Relaxed point defects in Hf4BN3 (Pm-3m)

Each is one defect in a periodic cell, named by the atoms that it adds and removes. Nearby atoms may have rearranged, and its site needn't be the most stable one. Unless it was free, the lattice is the bulk crystal's, which may come from another functional.

One N vacancy (B9Hf36N26), relaxed in r2SCAN:
71
Lattice="0 -4.592 -9.184 -9.184 0 4.592 -4.592 9.184 0" pbc="T T T"
Hf -4.6 -2.304 -6.881
B -2.296 -2.294 -6.889
N -4.592 0 -6.888
Hf -2.288 0.003 -6.872
B -6.888 2.294 -6.887
Hf -4.584 2.304 -6.895
Hf -6.888 4.592 -6.888
N -4.605 4.59 -6.879
N -9.199 -2.287 -4.592
N -4.58 -2.284 -4.59
Hf -2.294 -2.287 -4.594
Hf -6.892 -2.222 -4.592
Hf -9.184 0 -4.592
N -6.883 -0.005 -4.587
Hf -4.588 -0.017 -4.605
N -2.303 0.005 -4.589
Hf -11.476 2.222 -4.592
N -9.169 2.287 -4.592
Hf -6.891 2.277 -4.591
N -4.589 2.295 -4.586
Hf -2.29 2.279 -4.596
Hf -9.124 4.601 -4.601
N -6.892 4.585 -4.585
Hf -4.597 4.606 -4.612
N -4.594 6.886 -4.59
Hf -9.176 -2.306 -2.305
B -6.888 -2.303 -2.305
N -9.184 0.001 -2.3
Hf -6.89 -0.003 -2.268
N -4.592 0.006 -2.299
Hf -2.291 0 -2.298
B -11.479 2.303 -2.303
Hf -9.192 2.306 -2.303
B -6.886 2.295 -2.296
Hf -4.592 2.296 -2.296
B -2.298 2.297 -2.296
N -9.166 4.591 -2.288
Hf -6.893 4.592 -2.294
N -4.592 4.586 -2.293
Hf -9.192 6.88 -2.305
B -6.888 6.888 -2.296
Hf -4.584 6.896 -2.287
Hf -11.473 4.591 -2.222
Hf -9.184 -0.015 0.006
N -6.88 0.008 0.005
Hf -4.587 -0.014 0.02
N -2.292 0.007 -0.007
Hf -0.06 -0.009 0.009
N -9.184 2.296 0
Hf -6.894 2.313 0.004
N -4.595 2.297 -0.006
Hf -2.293 2.315 -0.001
N -11.488 4.584 -0.005
Hf -9.184 4.607 -0.006
N -6.881 4.587 -0.003
Hf -4.596 4.609 0.013
N -2.301 4.597 -0.005
Hf -11.48 6.888 0
N -9.182 6.89 -0.002
Hf -6.89 6.879 0.002
N -4.605 6.876 -0.002
Hf -6.895 0.001 2.222
N -9.202 0.001 2.288
N -4.579 0.002 2.287
Hf -9.176 2.286 2.303
B -6.889 2.289 2.303
Hf -11.478 4.595 2.268
N -9.184 4.591 2.3
Hf -6.896 4.589 2.28
B -11.481 6.895 2.305
Hf -9.192 6.898 2.305
